Relaxed structures from a DFT study of C on Si's site next to interstitial Cu in SiO2 (P3221)

They can include metastable forms and reference structures, such as a clean host or a free molecule. Learned potentials proposed many of the starting structures, and made any amorphous part.

A periodic cell (CCuO96Si47, charge +2, net moment 1 μB), relaxed in r2SCAN:
145
Lattice="-12.2978 4.2601 0 -2.4596 -12.7802 0 7.3787 4.2601 10.8319" pbc="T T T"
Si -8.574 -6.269 0.002
Si -3.631 -6.262 0.043
Si -1.196 -1.974 0.037
Si -13.483 -6.354 0.052
O -4.685 -10.176 0.607
O -7.115 -6.04 0.638
O -9.552 -1.797 0.625
O -4.622 -1.79 0.584
O -7.104 2.454 0.646
O -2.174 -5.99 0.682
O -12.106 -6.276 0.886
O 0.202 -1.65 0.858
O -9.579 1.663 1.014
O -12.016 -2.589 1.1
O -2.283 -11.137 1.159
O -9.56 -6.831 1.182
O -4.642 -6.742 1.208
O -7.08 -2.46 1.156
O -2.193 -2.514 1.184
O -4.622 1.789 1.169
Si -3.723 -10.694 1.752
Si -1.154 -6.584 1.784
Si -6.117 -6.52 1.817
Si -3.684 -2.313 1.776
Si -8.542 -2.242 1.799
Si -10.943 1.848 1.816
Si -6.09 1.989 1.812
Si -10.938 -6.547 1.936
O -11.508 0.431 2.325
O -1.714 -7.986 2.371
O -6.63 -7.915 2.446
O -4.194 -3.683 2.43
O -1.762 0.622 2.387
O -9.017 -3.629 2.477
O -6.555 0.587 2.455
Cu -0.134 -0.411 2.594
O -3.648 -1.168 2.938
O -8.519 -1.086 2.937
O -8.767 4.811 2.864
O -3.592 -9.696 2.991
O -1.036 -5.549 3.021
O -10.874 -5.397 3.041
O -6.091 -5.405 2.987
O 1.373 -1.314 3.003
O -6.039 3.105 2.984
Si -2.601 -8.553 3.587
Si -7.546 -8.535 3.618
Si -0.104 -4.361 3.575
Si -5.127 -4.277 3.616
Si -7.557 0.027 3.589
Si -2.744 -0.033 3.584
Si -9.921 -4.234 3.664
C -9.42 4.652 3.955
O -8.453 1.279 4.142
O -1.034 -3.172 4.164
O -6.024 -3.094 4.249
O 1.848 1.147 4.192
O -8.488 -7.405 4.289
O -3.495 -7.423 4.279
O -10.872 -3.109 4.303
O -3.602 1.091 4.296
O -1.544 -0.667 4.499
O -1.608 -9.257 4.661
O -8.994 -4.877 4.815
O -4.168 -4.911 4.752
O 0.865 -4.855 4.764
O -6.714 -0.603 4.813
O -4.123 3.618 4.759
O -9.031 3.822 4.836
Si -1.147 -2.052 5.317
Si -8.489 -6.27 5.447
Si -3.59 -6.264 5.408
Si 1.365 -6.229 5.448
Si -6.119 -1.982 5.417
Si -8.523 2.288 5.384
Si -3.632 2.252 5.446
Si 1.426 2.255 5.434
O -7.015 -6.062 6.05
O -2.121 -5.987 6.01
O -4.656 -1.681 6.029
O 0.254 -1.729 6.021
O -2.14 2.41 6.026
O -9.486 -1.726 6.109
O -7.104 2.514 6.084
O 2.815 2.552 6.15
O -2.228 -2.454 6.426
O 0.324 1.607 6.401
O 2.702 -2.441 6.469
O -4.556 -6.782 6.595
O 0.343 -6.698 6.601
O -7.053 -2.529 6.615
O -4.64 1.788 6.612
O -7.033 6.025 6.625
Si -6.022 -6.552 7.225
Si -1.139 -6.49 7.191
Si -3.649 -2.23 7.166
Si 1.26 -2.24 7.176
Si -1.096 1.913 7.157
Si -8.501 -2.269 7.27
Si -6.094 2.026 7.27
Si 3.825 1.998 7.303
O -1.625 -7.909 7.785
O -4.158 -3.619 7.811
O 0.737 -3.625 7.812
O 3.251 -7.913 7.898
O -1.599 0.548 7.85
O -6.584 0.645 7.943
O 3.26 0.605 7.875
O -4.094 4.847 7.867
O 1.366 -1.142 8.348
O -0.962 3.057 8.277
O -5.98 -5.431 8.39
O -1.141 -5.383 8.368
O -3.526 -1.148 8.355
O -6.043 3.179 8.4
O 3.891 -5.437 8.458
O 3.874 3.086 8.485
Si -0.097 4.244 8.943
Si -5.041 -4.273 8.996
Si -0.21 -4.223 8.984
Si -2.596 -0.004 9.006
Si 2.296 -0.015 9.025
Si -5.046 4.276 9.037
Si 2.312 -8.494 9.073
Si -7.49 -0.022 9.106
O -1.147 -3.075 9.622
O 1.338 1.127 9.639
O -3.531 1.177 9.579
O -1.056 5.385 9.561
O 1.352 -7.343 9.661
O -5.991 -3.165 9.695
O -5.911 5.478 9.697
O 3.849 -3.166 9.757
O 0.807 3.652 10.142
O -4.09 -4.889 10.152
O 0.71 -4.829 10.165
O 3.216 -0.641 10.193
O -4.151 3.639 10.214
O -6.551 -0.672 10.275
O -1.76 -0.616 10.25
O 5.691 3.702 10.281
Si -1.14 6.474 10.748
Si 1.232 -6.206 10.795
Si -3.624 2.233 10.803
Si 1.283 2.259 10.794

A periodic cell (CCuO96Si47, charge +1), relaxed in r2SCAN:
145
Lattice="-12.2978 4.2601 0 -2.4596 -12.7802 0 7.3787 4.2601 10.8319" pbc="T T T"
Si -8.584 -6.283 0.021
Si -3.638 -6.263 0.012
Si -13.499 -6.305 0.055
Si -1.088 -1.896 0.114
O -4.638 -10.222 0.614
O -2.166 -6.004 0.619
O -9.539 -1.799 0.63
O -4.6 -1.841 0.573
O -7.032 2.502 0.591
O -7.126 -6.037 0.66
O -12.073 -6.132 0.787
O -11.982 2.705 0.868
O -12.006 -2.622 1.044
O -2.242 -11.074 1.186
O -9.589 -6.835 1.174
O -4.631 -6.732 1.194
O -7.073 -2.51 1.16
O -2.125 -2.44 1.235
O -4.594 1.769 1.155
O -9.492 1.85 1.156
Si -1.124 -6.534 1.733
Si -3.694 -10.754 1.796
Si -6.103 -6.52 1.814
Si -8.537 -2.28 1.801
Si -3.638 -2.306 1.777
Si -6.062 1.996 1.782
Si -11.007 -6.59 1.901
Si -10.866 2.165 1.91
O -6.601 -7.919 2.438
O -1.695 -7.872 2.428
O -4.125 -3.695 2.427
O -6.586 0.6 2.397
O -9.053 -3.661 2.462
O -1.835 0.662 2.46
O -11.451 -8.026 2.592
O 0.891 -3.432 2.613
O -0.921 -5.375 2.836
O -3.702 -1.166 2.939
O -8.493 -1.127 2.938
O -3.568 -9.662 2.974
O -10.899 -5.466 3.047
O -6.053 -5.402 2.98
O -6.005 3.094 2.971
O 1.668 -0.983 3.135
Si -7.522 -8.539 3.608
Si -2.576 -8.548 3.594
Si -9.964 -4.284 3.643
Si -5.075 -4.283 3.604
Si -0.086 -4.247 3.607
Si -7.545 0.02 3.562
Si -2.807 -0.011 3.574
C -9.73 4.247 3.601
O 1.637 1.022 4.141
O -5.972 -3.101 4.235
Cu -0.069 0.139 4.171
O -8.443 1.232 4.154
O -3.487 -7.458 4.343
O -8.455 -7.399 4.266
O -1.151 -3.212 4.254
O -10.912 -3.14 4.271
O -3.694 1.073 4.336
O -1.552 -9.265 4.628
O -8.967 3.799 4.63
O -1.745 -0.695 4.66
O -9.018 -4.888 4.805
O -4.138 -4.928 4.75
O 0.81 -4.886 4.783
O -6.654 -0.602 4.757
O -4.097 3.629 4.754
Si 1.464 2.196 5.345
Si -8.55 2.344 5.312
Si -8.484 -6.276 5.43
Si -3.588 -6.277 5.44
Si 1.33 -6.272 5.427
Si -1.259 -2.101 5.4
Si -6.092 -1.976 5.387
Si -3.653 2.253 5.457
O -7.01 -6.045 6.037
O -2.118 -5.995 6.039
O -4.642 -1.672 6.033
O 0.176 -1.739 6.033
O -2.148 2.377 6.03
O -9.509 -1.77 6.065
O 2.861 2.482 6.06
O -7.151 2.573 6.079
O 2.656 -2.393 6.396
O 0.356 1.664 6.415
O 0.33 -6.756 6.597
O -4.564 -6.75 6.638
O -7.055 -2.509 6.568
O -2.257 -2.547 6.554
O -4.674 1.868 6.64
O -6.994 6.002 6.626
Si -6.047 -6.536 7.238
Si -1.134 -6.504 7.216
Si -8.505 -2.27 7.228
Si -3.697 -2.236 7.212
Si 1.249 -2.228 7.157
Si -1.079 1.923 7.158
Si 3.843 1.985 7.257
Si -6.144 2.1 7.267
O -1.659 -7.889 7.849
O -4.256 -3.61 7.821
O 0.76 -3.614 7.816
O -1.559 0.535 7.839
O -9.015 -3.652 7.884
O 3.267 0.61 7.864
O -6.622 0.705 7.921
O -4.12 4.861 7.871
O 1.356 -1.122 8.319
O -0.985 3.064 8.294
O -6.035 -5.431 8.419
O -1.098 -5.381 8.374
O 3.87 -5.408 8.387
O -3.541 -1.131 8.371
O 3.895 3.096 8.425
O -6.085 3.237 8.421
Si -5.102 -4.269 9.025
Si -0.166 -4.228 9
Si -2.566 -0.008 8.994
Si 2.296 -0.005 9.003
Si -0.126 4.239 8.997
Si 2.344 -8.507 9.056
Si -7.523 -0.001 9.065
Si -5.058 4.309 9.068
O -3.478 1.198 9.542
O 1.376 -7.357 9.644
O -1.113 -3.095 9.646
O 1.331 1.128 9.623
O -6.032 -3.158 9.724
O 3.796 -3.159 9.718
O -1.092 5.354 9.664
O -5.858 5.516 9.781
O -4.081 -4.877 10.121
O 0.769 -4.846 10.162
O -6.583 -0.647 10.222
O -1.737 -0.629 10.235
O 3.203 -0.638 10.176
O -4.138 3.635 10.21
O 0.796 3.628 10.174
O 5.725 3.716 10.268
Si 1.288 -6.23 10.797
Si -3.599 2.229 10.777
Si 1.293 2.231 10.805
Si -1.113 6.525 10.782

A periodic cell (CCuO96Si47, net moment 1 μB), relaxed in r2SCAN:
145
Lattice="-12.2978 4.2601 0 -2.4596 -12.7802 0 7.3787 4.2601 10.8319" pbc="T T T"
Si -6.061 -10.538 0.001
Si -3.634 -6.253 0.001
Si -11.002 -1.915 0.026
Si -8.549 2.256 0.022
Si -6.042 -1.983 0.061
O -12 -6.114 0.539
O -7.153 -5.915 0.643
O -9.529 -1.7 0.638
O -11.968 2.461 0.638
O -7.083 2.553 0.627
O -4.607 -10.351 0.664
O -2.182 -6.003 0.653
O -4.6 -1.746 0.741
O -2.147 -11.098 1.103
O -9.549 -6.83 1.124
O -4.678 -6.674 1.163
O -7.075 -2.48 1.203
O -2.125 -2.495 1.182
O -12.006 -2.431 1.179
O -9.496 1.694 1.204
O -4.633 1.787 1.158
Si -11.017 -6.568 1.741
Si -3.577 -10.844 1.805
Si -1.178 -6.485 1.82
Si -6.134 -6.415 1.806
Si -8.549 -2.232 1.806
Si -10.968 1.958 1.806
Si -6.092 2.038 1.792
Si -3.56 -2.263 1.87
O -11.533 -7.927 2.429
O -6.639 -7.806 2.449
O -9.072 -3.633 2.409
O -11.477 0.551 2.409
O -6.648 0.662 2.433
O -1.689 -7.874 2.454
O -4.067 -3.665 2.488
O -1.614 0.571 2.507
O -3.488 -9.706 2.946
O -10.945 -5.409 2.87
O -1.13 -5.368 2.984
O -6.058 -5.283 2.969
O 1.393 -1.184 2.974
O -8.52 -1.117 2.973
O -6.009 3.149 2.958
O -3.462 -1.185 3.073
Si -7.526 -8.5 3.61
Si -2.601 -8.54 3.61
Si -10.019 -4.279 3.551
Si -0.14 -4.248 3.59
Si -7.598 0.051 3.586
Si -9.984 4.236 3.614
Si -5.012 -4.256 3.653
Si -2.517 -0.034 3.705
O -10.956 -3.13 4.184
O -0.991 -3.023 4.184
O 1.373 1.126 4.246
O -3.58 -7.463 4.297
O -8.466 -7.391 4.299
O -3.481 1.099 4.337
O -8.512 1.184 4.269
O -5.77 -3.025 4.381
O -9.093 -4.892 4.728
O -6.672 -0.591 4.743
O -4.094 3.624 4.721
O -1.637 -9.14 4.758
O -4.136 -4.979 4.783
O 0.763 -4.892 4.766
O -9.012 3.68 4.781
O -1.586 -0.619 4.892
Si 1.277 -6.293 5.367
Si -8.544 -6.241 5.426
Si -0.878 -1.982 5.435
Si -8.465 2.313 5.433
Si -3.582 2.278 5.442
Si 1.333 2.256 5.4
Si -3.683 -6.359 5.477
Si -6.149 -1.916 5.46
O 0.681 -1.721 5.841
O -9.568 -1.8 6.024
O -6.96 2.529 5.979
O 2.794 2.511 6.03
O -2.23 -6.089 6.126
O -7.095 -5.965 6.08
O -2.124 2.553 6.079
O -4.89 -1.245 6.333
O 0.278 -6.828 6.513
O -4.716 -6.883 6.602
O -7.133 -2.515 6.565
O -4.575 1.812 6.636
O 0.339 1.78 6.584
O -7.069 6.046 6.606
O 2.971 -2.418 6.717
O -1.466 -2.574 6.778
Si -1.138 -6.548 7.222
Cu -3.079 -3.186 7.221
Si -8.594 -2.276 7.217
Si 1.435 -2.22 7.192
C -4.018 -1.561 7.221
Si -6.07 1.994 7.222
Si -1.111 2.044 7.226
Si 3.76 2.007 7.222
Si -6.173 -6.613 7.251
O -4.413 -4.277 7.666
O -4.31 4.739 7.726
O 0.941 -3.617 7.841
O -6.66 0.608 7.808
O 3.218 0.624 7.837
O -1.605 -7.914 7.932
O 3.207 -7.924 7.86
O -1.635 0.66 7.877
O -3.856 -0.648 8.111
O -0.991 -5.372 8.316
O 3.77 -5.404 8.363
O 1.334 -1.098 8.363
O -1.036 3.126 8.419
O 3.808 3.096 8.414
O -6.088 3.033 8.464
O -6.228 -5.709 8.601
Si 2.299 -8.547 9.044
Si -5.221 -4.49 9.008
Si -0.029 -4.25 8.966
Si -7.56 -0.019 9.002
Si 2.298 0.019 9.018
Si -2.645 0.107 8.984
Si -5.148 4.227 9.011
Si -0.108 4.268 9.077
O -6.048 -3.195 9.551
O 1.356 -7.413 9.686
O -0.997 -3.167 9.66
O 3.827 -3.163 9.722
O -3.53 1.222 9.701
O 1.404 1.168 9.716
O -6.059 5.385 9.662
O -1.064 5.412 9.678
O 0.875 -4.892 10.145
O -1.873 -0.775 10.062
O -6.59 -0.696 10.106
O 3.255 -0.624 10.145
O 5.718 3.634 10.197
O -4.147 3.703 10.174
O -4.266 -4.915 10.26
O 0.81 3.663 10.26
Si -6.09 -2.097 10.738
Si -1.186 -2.047 10.791
Si 6.244 2.245 10.829

A periodic cell (CCuO96Si47, charge +2, net moment 1 μB), relaxed in HSEsol:
145
Lattice="-12.3311 4.2716 0 -2.4662 -12.8149 0 7.3987 4.2716 10.8366" pbc="T T T"
Si -8.616 -6.3 0.01
Si -1.217 -1.989 0.046
Si -13.521 -6.385 0.053
Si -3.655 -6.294 0.05
O -4.739 -10.216 0.639
O -4.679 -1.797 0.618
O -7.18 -6.064 0.674
O -2.223 -6.005 0.72
O -9.623 -1.815 0.654
O -7.172 2.446 0.68
O -12.182 -6.302 0.936
O 0.137 -1.645 0.915
O -9.667 1.715 0.969
O -2.322 -11.174 1.114
O -12.094 -2.598 1.058
O -7.144 -2.461 1.128
O -4.679 1.803 1.141
O -9.633 -6.845 1.161
O -4.697 -6.75 1.187
O -2.247 -2.531 1.151
Si -3.734 -10.723 1.742
Si -1.168 -6.592 1.78
Si -6.152 -6.526 1.824
Si -3.711 -2.313 1.777
Si -8.584 -2.234 1.8
Si -10.994 1.884 1.822
Si -6.125 2.005 1.814
Si -10.984 -6.555 1.945
O -11.523 0.461 2.334
O -1.711 -7.984 2.387
O -1.747 0.635 2.397
O -6.645 -7.91 2.475
O -4.208 -3.668 2.453
O -9.039 -3.604 2.508
O -6.562 0.614 2.485
Cu -0.149 -0.423 2.609
O -3.632 -1.159 2.918
O -8.531 -1.059 2.906
O -8.79 4.855 2.887
O -3.564 -9.72 2.964
O -1 -5.554 2.998
O -10.883 -5.394 3.025
O -6.098 -5.399 2.971
O 1.375 -1.29 2.996
O -6.043 3.133 2.961
Si -7.552 -8.57 3.621
Si -2.585 -8.59 3.584
Si -0.069 -4.382 3.567
Si -5.129 -4.297 3.62
Si -7.571 0.026 3.59
Si -2.723 -0.044 3.574
Si -9.929 -4.253 3.671
C -9.434 4.658 3.967
O -0.994 -3.215 4.186
O 1.873 1.12 4.233
O -8.456 1.265 4.166
O -8.485 -7.468 4.33
O -3.475 -7.486 4.309
O -6.012 -3.133 4.286
O -3.565 1.048 4.335
O -10.872 -3.156 4.351
O -1.499 -0.711 4.426
O -1.589 -9.318 4.627
O -4.168 -4.973 4.717
O 0.902 -4.906 4.73
O -4.117 3.574 4.721
O -8.998 -4.934 4.783
O -6.743 -0.646 4.79
O -9.031 3.808 4.809
Si -1.145 -2.073 5.298
Si -3.603 -6.308 5.404
Si -6.15 -2.003 5.422
Si -3.646 2.231 5.45
Si 1.427 2.246 5.433
Si -8.557 2.286 5.387
Si -8.515 -6.309 5.452
Si 1.37 -6.262 5.456
O -2.155 -6.015 6.03
O 0.218 -1.737 6.049
O -7.06 -6.09 6.077
O -9.539 -1.736 6.149
O -4.712 -1.672 6.057
O -2.176 2.402 6.063
O -7.16 2.509 6.118
O 2.792 2.549 6.177
O -2.279 -2.429 6.357
O 2.671 -2.434 6.438
O 0.298 1.624 6.374
O -4.594 -6.8 6.571
O 0.315 -6.697 6.582
O -7.103 -2.537 6.599
O -4.688 1.799 6.586
O -7.083 6.054 6.606
Si -3.663 -2.206 7.15
Si -6.036 -6.55 7.227
Si -1.149 -6.484 7.194
Si 1.255 -2.224 7.177
Si -1.096 1.936 7.161
Si -8.526 -2.26 7.283
Si 3.828 2.021 7.307
Si -6.118 2.053 7.276
O -1.614 -7.884 7.826
O -4.146 -3.583 7.82
O 0.751 -3.592 7.844
O 3.274 -7.898 7.942
O -1.567 0.589 7.892
O 3.282 0.641 7.911
O -4.083 4.903 7.906
O -6.587 0.695 7.991
O -0.932 3.101 8.242
O -1.126 -5.354 8.339
O -3.491 -1.117 8.314
O 1.391 -1.109 8.317
O -5.96 -5.404 8.355
O 3.939 -5.423 8.442
O -6.032 3.231 8.368
O 3.905 3.124 8.462
Si -0.08 4.263 8.949
Si -5.019 -4.27 8.984
Si -0.194 -4.225 8.989
Si -2.576 0.002 9.008
Si 2.319 -0.011 9.03
Si -5.04 4.299 9.043
Si 2.331 -8.513 9.084
Si -7.485 -0.017 9.122
O -3.517 1.161 9.596
O -1.044 5.375 9.595
O 1.371 -7.381 9.691
O -5.958 -3.184 9.717
O -1.13 -3.102 9.655
O 1.363 1.107 9.673
O -5.891 5.483 9.734
O 3.884 -3.205 9.805
O -4.064 -4.921 10.104
O 0.72 -4.871 10.143
O 0.815 3.631 10.124
O 3.23 -0.681 10.169
O -1.763 -0.646 10.239
O -4.158 3.618 10.194
O -6.55 -0.7 10.265
O 5.702 3.685 10.275
Si -1.16 6.488 10.746
Si 1.22 -6.235 10.801
Si -3.649 2.223 10.801
Si 1.27 2.252 10.801

A periodic cell (CCuO96Si47, charge +1), relaxed in HSEsol:
145
Lattice="-12.3311 4.2716 0 -2.4662 -12.8149 0 7.3987 4.2716 10.8366" pbc="T T T"
Si -8.619 -6.318 0.037
Si -3.647 -6.3 0.036
Si -13.529 -6.348 0.055
Si -1.098 -1.921 0.11
O -4.695 -10.284 0.642
O -4.641 -1.852 0.605
O -9.593 -1.807 0.649
O -7.079 2.493 0.603
O -7.18 -6.064 0.698
O -2.199 -6.026 0.673
O -12.141 -6.172 0.839
O -12.044 2.691 0.889
O -12.063 -2.595 1.039
O -2.282 -11.106 1.15
O -7.123 -2.505 1.143
O -4.643 1.768 1.125
O -9.542 1.871 1.118
O -9.649 -6.847 1.168
O -4.675 -6.742 1.188
O -2.155 -2.435 1.214
Si -3.702 -10.746 1.793
Si -6.128 -6.515 1.827
Si -1.12 -6.51 1.761
Si -8.571 -2.267 1.801
Si -3.648 -2.283 1.785
Si -6.09 2.013 1.778
Si -11.044 -6.602 1.924
Si -10.893 2.174 1.896
O -6.602 0.635 2.423
O -6.603 -7.899 2.485
O -1.65 -7.829 2.504
O -4.116 -3.651 2.475
O -9.076 -3.632 2.486
O 0.936 -3.416 2.642
O -1.769 0.717 2.553
O -11.454 -8.019 2.652
O -0.895 -5.321 2.817
O -3.546 -9.616 2.912
O -8.5 -1.102 2.914
O -3.671 -1.109 2.902
O -5.996 3.13 2.935
O -10.912 -5.451 3.03
O -6.049 -5.37 2.954
O 1.667 -0.939 3.075
Si -7.537 -8.556 3.612
Si -2.546 -8.564 3.608
Si -9.979 -4.286 3.646
Si -5.067 -4.286 3.613
Si -0.052 -4.229 3.619
Si -7.556 0.022 3.565
Si -2.794 0.004 3.613
Cu -0.076 0.019 3.643
C -9.763 4.282 3.626
O 1.663 0.976 4.153
O -8.452 1.214 4.18
O -8.477 -7.44 4.282
O -10.917 -3.161 4.305
O -1.086 -3.185 4.279
O -5.956 -3.129 4.282
O -3.455 -7.518 4.402
O -3.699 1.077 4.353
O -1.553 -9.367 4.591
O -9.025 3.76 4.625
O -4.137 -4.987 4.721
O -1.742 -0.689 4.663
O -6.668 -0.633 4.733
O -4.121 3.618 4.746
O -9.036 -4.926 4.78
O 0.83 -4.917 4.767
Si 1.434 2.135 5.335
Si -8.602 2.33 5.321
Si -8.528 -6.306 5.424
Si 1.327 -6.291 5.436
Si -1.248 -2.065 5.408
Si -6.114 -1.985 5.399
Si -3.604 -6.31 5.453
Si -3.692 2.254 5.467
O -7.07 -6.075 6.052
O -2.162 -6.003 6.086
O -9.568 -1.773 6.107
O -4.686 -1.663 6.066
O 0.157 -1.708 6.083
O -2.209 2.375 6.069
O 2.798 2.434 6.097
O -7.226 2.569 6.114
O 0.286 1.618 6.345
O 2.621 -2.417 6.376
O -2.287 -2.53 6.516
O -4.616 -6.761 6.618
O 0.296 -6.756 6.575
O -7.106 -2.499 6.554
O -4.74 1.88 6.618
O -7.061 6.026 6.592
Si -1.098 1.918 7.145
Si -6.083 -6.539 7.233
Si -1.146 -6.502 7.228
Si -8.536 -2.257 7.241
Si -3.704 -2.224 7.207
Si 1.241 -2.215 7.168
Si 3.833 1.992 7.259
Si -6.188 2.121 7.275
O -4.255 -3.589 7.83
O 0.755 -3.586 7.847
O -1.647 -7.877 7.881
O -9.025 -3.63 7.915
O -1.565 0.561 7.876
O 3.303 0.633 7.92
O -4.134 4.907 7.892
O -6.642 0.741 7.963
O -0.936 3.078 8.246
O 1.405 -1.114 8.318
O -6.042 -5.414 8.383
O -1.08 -5.374 8.368
O 3.905 -5.401 8.381
O -3.524 -1.124 8.358
O 3.924 3.13 8.388
O -6.092 3.272 8.401
Si -5.089 -4.287 9.01
Si -0.153 -4.239 9.012
Si -2.56 -0.017 9.01
Si 2.333 -0.017 9.027
Si -0.102 4.234 8.991
Si 2.366 -8.536 9.053
Si -7.522 -0.006 9.084
Si -5.061 4.317 9.067
O -3.477 1.161 9.59
O 1.397 -7.409 9.666
O -1.096 -3.136 9.696
O 1.364 1.089 9.67
O -1.072 5.318 9.69
O -6.002 -3.203 9.76
O 3.842 -3.208 9.785
O -5.85 5.499 9.815
O -4.067 -4.944 10.063
O 0.787 -4.895 10.14
O 0.814 3.593 10.146
O -6.575 -0.692 10.203
O -1.732 -0.668 10.225
O 3.237 -0.68 10.174
O -4.135 3.609 10.172
O 5.748 3.687 10.244
Si 1.274 -6.273 10.794
Si -3.616 2.223 10.785
Si 1.292 2.217 10.815
Si -1.115 6.515 10.767

A periodic cell (CCuO96Si47, net moment 1 μB), relaxed in HSEsol:
145
Lattice="-12.3311 4.2716 0 -2.4662 -12.8149 0 7.3987 4.2716 10.8366" pbc="T T T"
Si -11.046 -1.946 0.026
Si -8.581 2.252 0.024
Si -6.063 -2.005 0.061
O -12.072 -6.142 0.566
O -4.659 -10.379 0.695
O -2.231 -6.033 0.684
O -7.222 -5.932 0.676
O -9.595 -1.72 0.668
O -12.025 2.464 0.658
O -7.138 2.566 0.655
O -4.646 -1.762 0.775
O -2.195 -11.112 1.078
O -9.617 -6.853 1.092
O -4.738 -6.679 1.124
O -4.684 1.806 1.116
O -7.13 -2.483 1.169
O -2.16 -2.487 1.151
O -12.08 -2.43 1.155
O -9.55 1.711 1.186
Si -11.061 -6.577 1.741
Si -3.6 -10.849 1.808
Si -1.197 -6.486 1.824
Si -6.166 -6.406 1.806
Si -8.58 -2.225 1.806
Si -11.006 1.978 1.806
Si -6.116 2.066 1.788
Si -3.57 -2.252 1.872
O -9.081 -3.61 2.444
O -11.502 0.583 2.426
O -11.564 -7.916 2.462
O -1.687 -7.855 2.498
O -6.644 -7.78 2.488
O -4.053 -3.64 2.521
O -1.609 0.617 2.538
O -6.652 0.704 2.457
O -10.948 -5.4 2.837
O -3.48 -9.696 2.919
O -6.048 -5.255 2.938
O -8.51 -1.093 2.945
O -5.991 3.188 2.929
O -1.118 -5.35 2.957
O -3.442 -1.158 3.046
O 1.413 -1.168 2.955
Si -2.593 -8.561 3.621
Si -7.522 -8.521 3.616
Si -10.029 -4.295 3.551
Si -0.125 -4.257 3.588
Si -7.589 0.05 3.587
Si -10.001 4.242 3.62
Si -5.003 -4.262 3.655
Si -2.504 -0.03 3.71
O -10.965 -3.172 4.212
O -0.97 -3.054 4.214
O -3.567 -7.515 4.347
O -8.464 -7.445 4.337
O 1.395 1.097 4.282
O -8.504 1.153 4.303
O -5.742 -3.054 4.426
O -3.467 1.077 4.374
O -1.631 -9.205 4.735
O -9.11 -4.946 4.701
O 0.776 -4.941 4.731
O -6.656 -0.627 4.709
O -4.09 3.599 4.697
O -4.14 -5.03 4.756
O -9.032 3.648 4.759
O -1.575 -0.647 4.869
Si -8.575 -6.275 5.43
Si 1.267 -6.327 5.364
Si -0.881 -1.997 5.442
Si 1.327 2.242 5.407
Si -8.49 2.299 5.437
Si -3.597 2.269 5.448
Si -3.704 -6.387 5.488
Si -6.163 -1.933 5.465
O 0.668 -1.728 5.853
O -7.002 2.531 5.999
O -7.147 -5.985 6.107
O -9.636 -1.812 6.054
O 2.769 2.508 6.058
O -2.159 2.554 6.112
O -2.275 -6.1 6.165
O -4.943 -1.262 6.378
O 0.234 -6.836 6.481
O -7.192 -2.51 6.531
O -4.761 -6.876 6.594
O -4.614 1.827 6.62
O 0.308 1.791 6.567
O -7.119 6.068 6.586
O 2.96 -2.42 6.708
O -1.499 -2.559 6.775
Si -1.153 -6.545 7.225
Cu -3.087 -3.199 7.225
Si -8.629 -2.267 7.215
Si 1.436 -2.207 7.192
C -4.036 -1.554 7.225
Si -6.094 2.011 7.225
Si 3.763 2.026 7.225
Si -1.121 2.067 7.234
Si -6.205 -6.619 7.258
O -4.439 -4.249 7.674
O -4.316 4.77 7.741
O -6.673 0.637 7.83
O 3.227 -7.914 7.882
O 0.938 -3.586 7.856
O -1.628 0.701 7.919
O 3.238 0.656 7.864
O -1.596 -7.892 7.967
O -3.834 -0.622 8.071
O -0.976 -5.353 8.286
O 3.8 -5.396 8.338
O 1.359 -1.074 8.343
O 3.842 3.128 8.392
O -1.011 3.167 8.396
O -6.089 3.058 8.45
O -6.237 -5.715 8.597
Si 2.327 -8.572 9.043
Si -5.23 -4.506 9.008
Si -0.013 -4.258 8.962
Si -7.566 -0.022 9.002
Si 2.324 0.017 9.02
Si -2.643 0.099 8.984
Si -5.144 4.231 9.012
Si -0.086 4.283 9.085
O -6.054 -3.232 9.584
O 1.389 -7.461 9.716
O -0.971 -3.202 9.694
O 1.44 1.144 9.749
O -3.527 1.179 9.741
O -6.041 5.374 9.69
O -1.041 5.401 9.719
O 3.861 -3.201 9.752
O -1.882 -0.828 10.023
O 0.896 -4.94 10.103
O -6.598 -0.731 10.077
O 3.281 -0.664 10.113
O -4.144 3.668 10.146
O -4.268 -4.958 10.234
O 0.832 3.639 10.236
O 5.752 3.612 10.167
Si -6.121 -2.118 10.741
Si 1.314 -6.306 10.829
Si -1.205 -2.071 10.795
Si 3.742 -2.017 10.834
Si 6.26 2.239 10.83
